Relaxed surfaces of Ni3Mg8Mn2O13 (Cm)

Miller indices refer to the conventional cell with roughly a = 9.9 Å, b = 3.0 Å, c = 17.2 Å, beta = 105.2°. A slab's termination, or an adsorbate's site, needn't be the most stable one. Unless it was free, the lattice is the bulk crystal's, which may come from another functional.

A (311) slab (40 Mg, 10 Mn, 15 Ni and 65 O atoms, net moment 10 μB), relaxed in r2SCAN+U with the first 26 atoms held:
130
Lattice="6.6923 0 0 1.2888 17.4495 0 0 0 22.9637" pbc="T T F"
O 2.572 1.412 11.397
Mg 0.608 2.064 11.446
Mn 4.618 0.671 11.454
O 5.313 2.75 11.463
Ni 3.282 3.399 11.45
O 1.27 4.059 11.451
Mg 5.956 4.72 11.457
O 3.957 5.394 11.466
Mg 1.945 6.036 11.473
O 6.629 6.707 11.474
Mg 4.621 7.372 11.478
O 2.613 8.037 11.482
Mg 7.297 8.709 11.482
O 5.284 9.35 11.489
Mg 3.286 10.024 11.499
O 1.28 10.684 11.506
Ni 5.951 11.346 11.498
O 3.932 12 11.494
Mg 1.926 12.661 11.5
O 6.618 13.332 11.509
Ni 4.606 13.986 11.512
O 2.574 14.635 11.498
Mg 7.284 15.329 11.517
Mn 3.273 16.716 11.51
O 7.936 17.418 11.482
O 5.319 15.977 11.566
O 6.644 0.066 7.113
O 5.297 16.054 7.119
Mn 3.277 16.779 7.119
Mg 4.673 0.726 7.218
O 2.665 1.412 7.211
O 5.319 2.726 7.218
O 1.296 4.063 7.249
O 3.966 5.384 7.249
O 2.633 14.64 7.249
Mn 7.315 15.343 7.152
Ni 0.637 2.07 7.274
Mg 3.296 3.397 7.274
Mg 5.98 4.71 7.291
Mg 1.961 6.051 7.301
O 6.648 6.714 7.26
Mg 4.634 7.388 7.305
O 2.627 8.038 7.278
Mg 7.331 8.702 7.322
O 5.317 9.365 7.286
Ni 3.296 10.027 7.342
O 1.285 10.681 7.291
Mg 5.964 11.337 7.327
O 3.949 12.003 7.293
Ni 1.943 12.649 7.337
O 6.594 13.297 7.253
Mg 4.604 13.991 7.287
O 4.602 0.726 9.272
Mg 2.631 1.375 9.313
O 0.64 2.076 9.346
Ni 5.3 2.724 9.331
O 3.29 3.387 9.347
Mn 5.299 16.046 9.334
O 3.275 16.742 9.314
Mn 7.94 17.428 9.302
Mg 1.283 4.052 9.353
O 5.973 4.727 9.367
Mg 3.963 5.369 9.368
O 1.954 6.042 9.378
Mg 6.637 6.708 9.373
O 4.63 7.373 9.385
Mg 2.622 8.045 9.383
O 7.303 8.686 9.396
Mg 5.307 9.362 9.391
O 3.298 10.023 9.407
Ni 1.272 10.686 9.394
O 5.949 11.344 9.399
Mg 3.945 12.01 9.39
O 1.938 12.68 9.397
Ni 6.615 13.336 9.382
O 4.579 13.985 9.372
Mg 2.601 14.684 9.362
O 7.331 15.315 9.402
Mn 2.592 1.344 13.631
O 0.56 2.075 13.562
Mg 5.291 2.711 13.603
O 3.309 3.404 13.592
Ni 1.275 4.052 13.583
O 5.951 4.715 13.566
Mg 3.939 5.377 13.575
O 1.944 6.054 13.566
Mg 6.625 6.697 13.576
O 4.615 7.368 13.572
Mg 2.608 8.032 13.582
O 7.291 8.698 13.576
Mg 5.281 9.37 13.585
O 3.269 10.012 13.585
Mg 1.269 10.684 13.6
O 5.954 11.345 13.601
Ni 3.934 12.011 13.607
O 1.912 12.667 13.594
Mg 6.59 13.33 13.608
O 4.592 14.005 13.608
Ni 2.583 14.664 13.622
O 7.242 15.31 13.613
Mg 5.258 16.019 13.65
O 4.615 0.648 13.651
O 3.287 16.666 13.69
Mn 7.93 17.409 13.662
Ni 5.953 4.739 15.628
Mg 1.925 6.052 15.644
O 5.26 2.749 15.716
Mg 3.291 3.404 15.68
O 1.295 4.088 15.71
O 3.943 5.387 15.687
O 6.622 6.715 15.681
Mg 4.615 7.363 15.654
O 2.6 8.034 15.697
Mg 7.286 8.695 15.653
O 5.279 9.361 15.704
Mg 3.265 10.035 15.661
O 1.255 10.678 15.699
Mg 5.949 11.342 15.674
O 3.928 12.01 15.725
Ni 1.903 12.671 15.655
O 6.584 13.326 15.702
Mg 4.56 13.983 15.675
O 2.554 14.658 15.723
Ni 7.244 15.308 15.686
O 5.212 15.97 15.748
Mg 3.214 16.667 15.741
Mn 4.612 0.606 15.845
O 2.594 1.332 15.846
Mn 0.576 2.043 15.812
O 7.935 17.319 15.85

A (010) slab (56 Mg, 14 Mn, 21 Ni and 91 O atoms, net moment 10 μB), relaxed in r2SCAN+U:
182
Lattice="9.9047 0 0 4.4692 16.6483 0 0 0 23.3225" pbc="T T F"
Mn 10.096 14.479 6.91
Mn 12.336 12.51 7.062
O 13.639 15.109 7.127
O 3.733 0.858 7.238
O 11.521 10.689 7.214
O 6.292 13.042 7.187
Mg 7.41 15.725 7.206
Ni 0.12 0.2 7.308
Mg 7.332 1.427 7.335
O 0.98 2.035 7.279
O 8.154 3.274 7.276
Mg 1.829 3.886 7.348
O 5.409 4.513 7.273
O 2.681 5.768 7.281
Mg 6.244 6.362 7.334
O 9.844 6.985 7.257
Ni 3.523 7.608 7.346
O 7.104 8.197 7.28
Mg 10.677 8.834 7.312
O 4.369 9.449 7.265
Mg 5.297 11.269 7.292
O 8.695 11.769 7.306
O 10.921 16.302 7.271
Mg 4.584 2.66 7.355
Mg 8.99 5.133 7.355
Ni 7.925 9.986 7.372
O 11.228 13.497 8.45
Mn 4.947 14.093 8.359
O 3.951 12.055 8.529
Mn 7.599 12.697 8.482
O 8.567 14.822 8.505
Mg 12.262 15.489 8.535
Ni 5.052 0.137 8.639
Mg 2.321 1.382 8.635
Mg 9.51 2.621 8.649
Mg 6.779 3.88 8.647
Mg 11.225 6.385 8.641
Ni 3.031 10.151 8.631
Mg 10.204 11.42 8.569
O 5.988 16.114 8.59
O 8.649 0.758 8.715
O 5.932 2.027 8.702
O 3.187 3.262 8.694
O 10.369 4.509 8.691
Mg 4.044 5.14 8.651
O 7.619 5.739 8.693
O 4.903 6.998 8.704
Ni 8.497 7.605 8.669
O 12.064 8.262 8.684
Mg 5.737 8.844 8.659
O 9.371 9.49 8.71
O 6.585 10.68 8.727
O 6.353 13.406 10.009
O 8.928 12.116 10.056
Mn 12.567 12.809 10.106
Mn 9.891 14.162 10.077
O 13.458 14.816 10.143
Mg 7.224 15.432 10.12
Ni 0.058 0.06 10.176
O 3.645 0.698 10.175
Mg 7.254 1.336 10.198
O 0.962 1.967 10.191
Mg 4.547 2.593 10.208
O 8.141 3.237 10.199
Mg 1.824 3.864 10.212
O 5.41 4.503 10.199
Mg 9.004 5.132 10.213
O 2.68 5.755 10.197
Mg 6.287 6.377 10.213
O 9.888 7.011 10.2
Ni 3.536 7.654 10.208
O 7.117 8.264 10.206
Mg 10.721 8.92 10.201
O 4.403 9.556 10.193
Ni 8.004 10.154 10.192
O 11.569 10.839 10.158
Mg 5.331 11.448 10.162
O 10.857 16.097 10.173
Ni 4.995 0.057 11.661
O 8.609 0.686 11.661
Mg 2.292 1.309 11.661
O 5.902 1.969 11.661
Mg 9.495 2.576 11.661
O 3.182 3.223 11.661
Mg 6.775 3.857 11.661
O 10.37 4.491 11.661
Mg 4.05 5.138 11.661
O 7.639 5.746 11.661
Mg 11.244 6.392 11.661
O 4.919 7.023 11.661
Ni 8.505 7.653 11.661
O 12.073 8.309 11.661
Mg 5.767 8.916 11.661
O 9.383 9.599 11.661
Ni 3.065 10.208 11.661
O 6.65 10.812 11.661
Mg 10.292 11.497 11.661
O 4.079 12.105 11.661
Mn 7.618 12.797 11.661
O 11.191 13.436 11.661
Mn 4.925 14.124 11.661
O 8.486 14.816 11.661
Mg 12.155 15.444 11.661
O 5.895 16.049 11.661
Ni 0.058 0.06 13.147
O 3.645 0.698 13.148
Mg 7.254 1.336 13.124
O 0.962 1.967 13.131
Mg 4.547 2.593 13.114
O 8.141 3.237 13.124
Mg 1.824 3.864 13.111
O 5.41 4.503 13.124
Mg 9.004 5.132 13.109
O 2.68 5.755 13.126
Mg 6.287 6.377 13.11
O 9.888 7.011 13.122
Ni 3.536 7.654 13.115
O 7.117 8.264 13.117
Mg 10.721 8.92 13.122
O 4.403 9.556 13.13
Ni 8.004 10.154 13.131
O 10.857 16.097 13.15
O 11.569 10.839 13.165
Mg 5.331 11.448 13.161
Mn 12.567 12.809 13.217
Mn 9.891 14.162 13.245
O 13.458 14.816 13.18
Mg 7.224 15.432 13.203
O 8.928 12.116 13.266
O 6.353 13.406 13.314
O 8.649 0.758 14.608
O 5.932 2.027 14.62
O 3.187 3.262 14.628
O 10.369 4.509 14.631
O 7.619 5.739 14.63
O 4.903 6.998 14.618
O 12.064 8.262 14.639
O 9.371 9.49 14.612
O 6.585 10.68 14.596
Ni 5.052 0.137 14.684
Mg 2.321 1.382 14.687
Mg 9.51 2.621 14.673
Mg 6.779 3.88 14.675
Mg 4.044 5.14 14.672
Mg 11.225 6.385 14.682
Ni 8.497 7.605 14.653
Mg 5.737 8.844 14.664
Ni 3.031 10.151 14.692
O 5.988 16.114 14.733
Mg 10.204 11.42 14.754
O 3.951 12.055 14.794
Mn 7.599 12.697 14.84
O 8.567 14.822 14.817
Mg 12.262 15.489 14.788
O 11.228 13.497 14.873
Mn 4.947 14.093 14.964
Ni 0.12 0.2 16.015
Mg 7.332 1.427 15.988
O 0.98 2.035 16.044
Mg 4.584 2.66 15.967
O 8.154 3.274 16.047
Mg 1.829 3.886 15.974
O 5.409 4.513 16.049
Mg 8.99 5.133 15.967
O 2.681 5.768 16.041
Mg 6.244 6.362 15.989
Ni 3.523 7.608 15.976
O 7.104 8.197 16.042
Mg 10.677 8.834 16.01
Ni 7.925 9.986 15.95
Mg 5.297 11.269 16.031
O 8.695 11.769 16.017
O 3.733 0.858 16.084
O 9.844 6.985 16.066
O 4.369 9.449 16.057
O 11.521 10.689 16.109
O 6.292 13.042 16.135
Mg 7.41 15.725 16.116
O 10.921 16.302 16.052
O 13.639 15.109 16.195
Mn 12.336 12.51 16.261
Mn 10.096 14.479 16.413

A (10-4) slab (40 Mg, 10 Mn, 15 Ni and 65 O atoms, net moment 10 μB), relaxed in r2SCAN+U with the first 26 atoms held:
130
Lattice="3.0008 0 0 0 38.8928 0 0 0 22.9936" pbc="T T F"
O 0 15.065 11.422
Mg 1.5 16.492 11.431
O 0 17.961 11.4
Ni 1.5 19.476 11.428
O 0 20.967 11.445
Mg 1.5 22.451 11.443
Mg 1.5 1.447 11.546
Mn 1.5 10.418 11.522
O 0 11.954 11.499
Mn 1.5 13.49 11.475
O 0 23.938 11.451
Ni 1.5 25.439 11.47
O 0 26.947 11.482
Mg 1.5 28.433 11.491
O 0 29.914 11.486
Mg 1.5 31.401 11.515
O 0 32.895 11.514
Mg 1.5 34.386 11.519
O 0 35.876 11.524
Mg 1.5 37.371 11.524
O 0 2.934 11.555
Ni 1.5 4.429 11.566
O 0 5.943 11.594
Mg 1.5 7.416 11.573
O 0 8.842 11.576
O 0 38.857 11.552
Mn 1.5 4.488 7.206
O 0 6.071 7.154
Mg 1.5 7.545 7.24
O 0 9.027 7.173
Ni 1.5 10.546 7.239
O 0 12.04 7.209
Mg 1.5 13.537 7.246
O 0 15.024 7.211
O 0 18.011 7.245
O 0 20.981 7.221
Mn 1.5 1.402 7.257
O 0 2.947 7.278
Ni 1.5 16.518 7.274
Mg 1.5 19.497 7.28
Mg 1.5 22.468 7.308
O 0 23.964 7.26
Mg 1.5 25.453 7.296
O 0 26.943 7.27
Mg 1.5 28.429 7.323
O 0 29.923 7.285
Mg 1.5 31.408 7.337
O 0 32.883 7.323
O 0 35.832 7.347
O 0 38.737 7.289
Ni 1.5 34.359 7.379
Mg 1.5 37.295 7.375
O 1.5 10.599 9.314
Mg 0 12.029 9.306
O 1.5 13.501 9.297
Ni 0 15.014 9.308
O 1.5 16.506 9.33
Mg 0 17.992 9.327
O 1.5 19.478 9.34
Ni 0 20.975 9.342
Mg 0 2.918 9.43
O 1.5 4.35 9.434
Mn 0 5.923 9.377
O 1.5 7.473 9.382
Mn 0 9.012 9.356
O 1.5 22.483 9.368
Mg 0 23.969 9.37
O 1.5 25.449 9.371
Mg 0 26.93 9.395
O 1.5 28.425 9.401
Mg 0 29.916 9.393
O 1.5 31.401 9.416
Mg 0 32.887 9.414
O 1.5 34.372 9.446
Mg 0 35.851 9.431
O 1.5 37.332 9.442
Ni 0 38.831 9.428
O 1.5 1.437 9.457
O 1.5 22.467 13.537
O 1.5 1.445 13.64
Mg 0 2.943 13.645
Mn 0 14.9 13.642
O 1.5 16.439 13.614
Mn 0 17.99 13.62
O 1.5 19.56 13.566
Mg 0 20.991 13.573
Ni 0 23.968 13.567
O 1.5 25.461 13.56
Mg 0 26.94 13.558
O 1.5 28.42 13.561
Ni 0 29.92 13.584
O 1.5 31.419 13.587
Mg 0 32.897 13.611
O 1.5 34.379 13.597
Mg 0 35.866 13.63
O 1.5 37.355 13.626
Mg 0 38.845 13.648
O 1.5 4.427 13.667
Mg 0 5.911 13.667
O 1.5 7.402 13.67
Ni 0 8.897 13.696
O 1.5 10.411 13.703
Mg 0 11.885 13.689
O 1.5 13.315 13.681
Mg 1.5 25.505 15.628
O 0 26.963 15.647
Ni 1.5 28.436 15.617
Mg 1.5 31.385 15.643
Mg 1.5 1.436 15.717
Mg 1.5 4.421 15.741
Mg 1.5 7.414 15.73
O 0 20.964 15.721
Mn 1.5 22.509 15.74
O 0 24.064 15.712
O 0 29.913 15.68
O 0 32.871 15.692
Ni 1.5 34.362 15.663
O 0 35.851 15.719
Mg 1.5 37.336 15.704
O 0 2.927 15.769
O 0 5.915 15.777
O 0 8.906 15.816
Mg 1.5 10.396 15.757
O 0 11.888 15.787
Ni 1.5 13.376 15.756
O 0 14.892 15.824
Mg 1.5 16.371 15.757
O 0 17.842 15.844
Mn 1.5 19.424 15.794
O 0 38.829 15.755

A (001) slab (16 Mg, 4 Mn, 6 Ni and 26 O atoms, net moment 4 μB), relaxed in r2SCAN+U with the first 26 atoms held:
52
Lattice="5.1746 0 0 1.7402 5.7439 0 0 0 30.9683" pbc="T T F"
Mg 2.574 0.788 11.7
Mg 3.444 3.66 11.7
O 1.729 2.612 12.341
O 2.599 5.484 12.341
Mg 5.172 1.569 12.951
Mg 6.042 4.441 12.951
O 3.444 0.524 13.591
O 4.314 3.396 13.591
Mg 2.588 2.352 14.224
Mg 3.458 5.223 14.224
O 0.861 1.307 14.858
O 1.731 4.179 14.858
Mg 4.309 0.262 15.499
Mg 5.179 3.134 15.499
O 3.446 2.092 16.109
O 4.316 4.963 16.109
Mg 1.732 1.043 16.748
Mg 2.602 3.915 16.748
O 0.878 2.87 17.376
O 1.748 5.742 17.376
Ni 4.308 1.83 18.01
Ni 5.179 4.702 18.01
O 2.567 0.79 18.636
O 3.437 3.662 18.636
Mg 1.713 2.617 19.264
Mg 2.583 5.488 19.264
O 3.141 5.31 7.344
Mn 1.589 4.286 7.85
Mn 0.711 1.288 7.856
O 5.191 3.111 8.499
O 4.194 0.317 8.632
Mg 4.242 4.988 9.016
Mg 3.496 2.08 9.279
O 1.729 1.083 9.818
O 2.618 3.869 9.791
Ni 6.042 2.886 10.442
Ni 6.889 5.74 10.45
O 4.306 1.838 11.103
O 5.164 4.699 11.061
O 5.175 1.575 19.91
O 6.034 4.436 19.872
Ni 3.451 0.534 20.516
Ni 4.298 3.388 20.525
O 3.435 5.192 21.15
O 2.545 2.405 21.177
Mg 1.674 4.193 21.694
Mg 0.929 1.285 21.96
O 4.409 0.213 22.338
O 5.152 3.162 22.471
Mn 3.579 1.988 23.117
Mn 4.458 4.985 23.111
O 2.03 0.962 23.628
